Relaxed structures: R-3m BaGeF6(01-12) on Pbcn MgNb2O6(110)

2 cells of BaGeF6(01-12) on 1 of MgNb2O6(110), with [01-1-1] along [001]; the film is strained by +4.9% and +4.2% in the plane and −2.7% along its normal. The learned potential PET-MAD placed the film on the substrate, for up to three pairs of terminations. DFT then relaxed up to 6 Å on each side of the interface, with the rest of the substrate held and the rest of the film rigid, and the same atoms of each slab alone.

The interface (12 Ba, 72 F, 12 Ge, 16 Mg, 32 Nb and 96 O atoms), relaxed in r2SCAN+rVV10:
240
Lattice="5.0143 0 0 0 15.2552 0 0 0 53.76" pbc="T T F"
O 2.719 7.201 6.939
O 4.798 14.829 6.944
O 2.227 4.465 7.699
O 0.282 12.093 7.695
O 2.836 1.592 7.82
O 4.68 9.217 7.821
Mg 1.293 0.384 7.918
Nb 3.44 5.854 7.886
Mg 1.21 8.012 7.915
Nb 4.08 13.479 7.887
O 0.294 6.285 8.223
O 2.212 13.914 8.222
O 4.566 3.9 8.783
O 2.956 11.528 8.776
Nb 3.636 2.23 9.266
Nb 3.883 9.858 9.267
O 0.297 1.298 9.384
O 2.208 8.926 9.382
Nb 1.12 4.806 9.475
Nb 1.387 12.434 9.474
O 2.741 6.151 9.6
O 4.78 13.774 9.601
O 2.072 3.257 10.136
O 0.435 10.887 10.134
O 2.79 0.79 10.473
O 4.729 8.421 10.476
O 0.438 5.556 10.999
O 2.07 13.183 10.997
Nb 1.197 1.511 11.295
Mg 3.782 6.717 11.269
Nb 1.309 9.139 11.295
Mg 3.74 14.344 11.268
O 4.579 2.722 11.401
O 2.942 10.354 11.398
O 0.429 0.021 11.945
O 2.079 7.651 11.945
O 2.961 5.082 12.29
O 4.561 12.709 12.29
O 2.104 2.35 12.793
O 0.403 9.977 12.793
Nb 3.751 3.592 12.919
Nb 3.771 11.22 12.919
Mg 1.254 6.005 12.965
Mg 1.254 13.633 12.965
O 4.572 7.154 13.111
O 2.949 14.782 13.111
O 0.36 4.271 13.675
O 2.147 11.899 13.675
O 4.611 1.827 14.096
O 2.911 9.454 14.096
Nb 3.751 0.152 14.6
Nb 3.771 7.779 14.6
O 2.147 6.766 14.677
O 0.36 14.394 14.677
O 2.867 3.824 14.788
O 4.654 11.452 14.788
Nb 1.244 2.811 14.864
Nb 1.264 10.439 14.864
O 2.104 1.136 15.369
O 0.403 8.764 15.369
O 4.654 6.319 15.79
O 2.867 13.947 15.79
O 0.442 3.436 16.354
O 2.065 11.064 16.354
Mg 3.761 4.586 16.5
Nb 1.264 6.998 16.546
Mg 3.761 12.213 16.5
Nb 1.244 14.626 16.546
O 4.611 0.613 16.671
O 2.911 8.241 16.671
O 2.065 5.516 17.189
O 0.442 13.144 17.189
O 2.949 2.956 17.55
O 4.572 10.584 17.55
O 2.104 0.232 18.068
O 0.403 7.859 18.068
Nb 3.751 1.474 18.194
Mg 1.254 3.887 18.24
Nb 3.771 9.102 18.194
Mg 1.254 11.514 18.24
O 4.572 5.036 18.386
O 2.949 12.664 18.386
O 0.36 2.153 18.95
O 2.147 9.781 18.95
O 2.911 7.336 19.371
O 4.611 14.964 19.371
Nb 3.771 5.661 19.875
Nb 3.751 13.289 19.875
O 2.147 4.648 19.952
O 0.36 12.276 19.952
Nb 1.244 0.693 20.14
O 2.867 1.706 20.063
Nb 1.264 8.321 20.14
O 4.654 9.334 20.063
O 0.403 6.646 20.644
O 2.104 14.273 20.644
O 4.654 4.201 21.065
O 2.867 11.829 21.065
O 0.442 1.318 21.629
O 2.065 8.946 21.629
Mg 3.761 2.467 21.774
Nb 1.264 4.88 21.821
Mg 3.761 10.095 21.774
Nb 1.244 12.508 21.821
O 2.911 6.123 21.946
O 4.611 13.75 21.946
O 2.078 3.414 22.471
O 0.43 11.04 22.47
O 2.907 0.844 22.786
O 4.619 8.463 22.789
O 0.487 5.773 23.338
O 2.027 13.404 23.34
Nb 3.88 6.942 23.405
Nb 3.658 14.585 23.408
Mg 1.262 1.789 23.539
Mg 1.242 9.419 23.557
O 4.627 2.97 23.688
O 2.884 10.588 23.709
O 0.181 0.121 24.301
O 2.375 7.753 24.365
O 3.034 5.286 24.612
O 4.49 12.909 24.603
O 2.417 2.385 25.233
Nb 4.005 3.708 25.246
O 0.04 9.972 25.242
O 4.866 7.189 25.3
Nb 3.506 11.357 25.263
O 2.705 14.841 25.305
Nb 1.039 13.918 25.497
Nb 1.505 6.286 25.551
O 0.613 4.606 25.933
O 1.886 12.238 25.946
O 4.929 2.253 26.405
Mg 3.687 8.302 26.364
O 2.549 9.875 26.445
Mg 3.838 0.65 26.479
O 0.259 14.604 26.945
Nb 1.699 2.792 26.999
O 3.018 4.093 27.01
O 2.286 6.987 27.007
Nb 0.765 10.362 27.023
O 4.472 11.694 27.008
O 2.471 1.337 27.827
O 4.998 8.91 27.807
F 0.893 3.877 28.601
F 1.464 11.406 28.726
F 4.663 13.156 29.655
F 4.298 5.509 29.758
F 4.304 10.584 29.915
F 4.047 2.881 29.964
Ba 3.077 7.988 30.112
Ba 2.87 0.32 30.273
Ge 0.266 4.122 30.295
Ge 0.545 11.779 30.297
F 1.621 5.271 30.669
F 1.903 12.927 30.735
F 1.412 2.802 30.846
F 1.613 10.438 30.964
F 0.478 0.245 31.446
F 0.572 7.899 31.453
F 4.73 4.277 31.992
F 4.92 11.985 31.961
F 3.706 1.575 32.609
F 3.64 6.766 32.567
F 3.787 9.252 32.582
F 3.63 14.33 32.654
Ge 4.892 7.939 33.143
Ge 4.862 0.295 33.155
Ba 2.316 4.139 33.154
Ba 2.446 11.75 33.181
F 1.054 1.541 33.655
F 1.01 6.641 33.679
F 1.101 9.142 33.702
F 1.032 14.3 33.685
F 4.99 4.131 34.528
F 4.99 11.759 34.528
F 4.2 0.309 34.821
F 4.2 7.937 34.821
F 3.057 2.885 35.589
F 3.054 5.371 35.594
F 3.057 10.512 35.589
F 3.054 12.999 35.594
Ba 1.734 0.313 36.17
Ge 4.236 4.129 36.17
Ba 1.734 7.941 36.17
Ge 4.236 11.757 36.17
F 0.412 2.89 36.75
F 0.412 10.517 36.75
F 0.403 5.373 36.755
F 0.403 13.001 36.755
F 4.281 0.317 37.523
F 4.281 7.945 37.523
F 3.491 4.123 37.816
F 3.491 11.751 37.816
F 2.345 1.557 38.59
F 2.348 6.698 38.585
F 2.345 9.185 38.59
F 2.348 14.326 38.585
Ge 3.527 0.315 39.166
Ba 1.025 4.127 39.166
Ge 3.527 7.943 39.166
Ba 1.025 11.754 39.166
F 4.717 6.704 39.745
F 4.717 14.331 39.745
F 4.708 1.56 39.75
F 4.708 9.187 39.75
F 3.572 4.131 40.519
F 3.572 11.759 40.519
F 2.782 0.309 40.812
F 2.782 7.937 40.812
F 1.694 2.879 41.655
F 1.696 5.375 41.659
F 1.694 10.506 41.655
F 1.696 13.003 41.659
Ba 0.382 0.312 42.248
Ge 2.883 4.126 42.169
Ba 0.382 7.939 42.248
Ge 2.883 11.754 42.169
F 4.077 2.878 42.718
F 4.074 5.37 42.726
F 4.077 10.506 42.718
F 4.074 12.998 42.726
F 2.971 0.316 43.536
F 2.971 7.944 43.536
F 2.246 4.121 43.884
F 2.246 11.748 43.884
F 1.092 1.586 44.587
F 1.093 6.67 44.586
F 1.092 9.214 44.587
F 1.093 14.298 44.586
Ba 4.846 4.111 45.004
Ba 4.846 11.738 45.004
Ge 2.308 0.313 45.238
Ge 2.308 7.94 45.238
F 3.42 1.683 45.64
F 3.413 6.566 45.644
F 3.42 9.311 45.64
F 3.413 14.193 45.644
F 1.552 0.324 46.8
F 1.552 7.952 46.8

The strained slab of R-3m BaGeF6(01-12) alone (12 Ba, 72 F and 12 Ge atoms), relaxed in r2SCAN+rVV10:
96
Lattice="5.0143 0 0 0 15.2552 0 0 0 32" pbc="T T F"
F 1.196 4.148 6.888
F 1.196 11.777 6.889
F 4.367 2.762 8.069
F 4.359 5.502 8.084
F 4.367 10.389 8.069
F 4.358 13.129 8.084
Ge 0.465 4.131 8.46
Ge 0.465 11.759 8.46
Ba 2.949 0.299 8.687
Ba 2.949 7.926 8.687
F 1.692 2.863 9.089
F 1.684 5.405 9.104
F 1.69 10.49 9.09
F 1.684 13.032 9.103
F 0.524 0.318 9.79
F 0.524 7.946 9.79
F 4.837 4.122 10.169
F 4.836 11.751 10.169
F 3.703 1.554 10.954
F 3.714 6.691 10.956
F 3.702 9.179 10.956
F 3.715 14.318 10.954
Ba 2.393 4.125 11.423
Ba 2.393 11.752 11.423
Ge 4.904 0.314 11.503
Ge 4.905 7.941 11.503
F 1.072 1.567 12.01
F 1.082 6.695 12.009
F 1.072 9.196 12.011
F 1.083 14.324 12.007
F 5.008 4.132 12.86
F 5.008 11.759 12.86
F 4.218 0.31 13.153
F 4.218 7.937 13.153
F 3.074 2.885 13.921
F 3.072 5.372 13.926
F 3.074 10.512 13.921
F 3.072 12.999 13.926
Ba 1.752 0.314 14.502
Ge 4.254 4.129 14.502
Ba 1.752 7.941 14.502
Ge 4.254 11.757 14.502
F 0.429 2.89 15.082
F 0.42 5.374 15.087
F 0.429 10.518 15.082
F 0.42 13.001 15.087
F 4.298 0.318 15.855
F 4.298 7.945 15.855
F 3.509 4.123 16.148
F 3.509 11.751 16.148
F 2.363 1.558 16.922
F 2.365 6.699 16.917
F 2.363 9.185 16.922
F 2.365 14.326 16.917
Ge 3.544 0.316 17.498
Ba 1.042 4.127 17.498
Ge 3.544 7.943 17.498
Ba 1.042 11.755 17.498
F 4.726 1.56 18.082
F 4.734 6.704 18.077
F 4.726 9.188 18.082
F 4.734 14.332 18.077
F 3.589 4.132 18.851
F 3.589 11.759 18.851
F 2.799 0.31 19.144
F 2.799 7.937 19.144
F 1.711 2.879 19.987
F 1.713 5.376 19.991
F 1.711 10.507 19.987
F 1.713 13.003 19.991
Ge 2.901 4.126 20.501
Ge 2.901 11.754 20.501
Ba 0.4 0.312 20.58
Ba 0.4 7.94 20.58
F 4.094 2.878 21.05
F 4.092 5.371 21.058
F 4.094 10.506 21.05
F 4.092 12.998 21.058
F 2.988 0.317 21.868
F 2.988 7.944 21.868
F 2.263 4.121 22.216
F 2.263 11.749 22.216
F 1.11 1.587 22.919
F 1.111 6.671 22.918
F 1.11 9.214 22.919
F 1.111 14.299 22.918
Ba 4.864 4.111 23.336
Ba 4.864 11.739 23.336
Ge 2.325 0.313 23.57
Ge 2.325 7.941 23.57
F 3.438 1.684 23.972
F 3.431 6.566 23.976
F 3.438 9.311 23.972
F 3.431 14.194 23.976
F 1.57 0.325 25.132
F 1.57 7.952 25.132
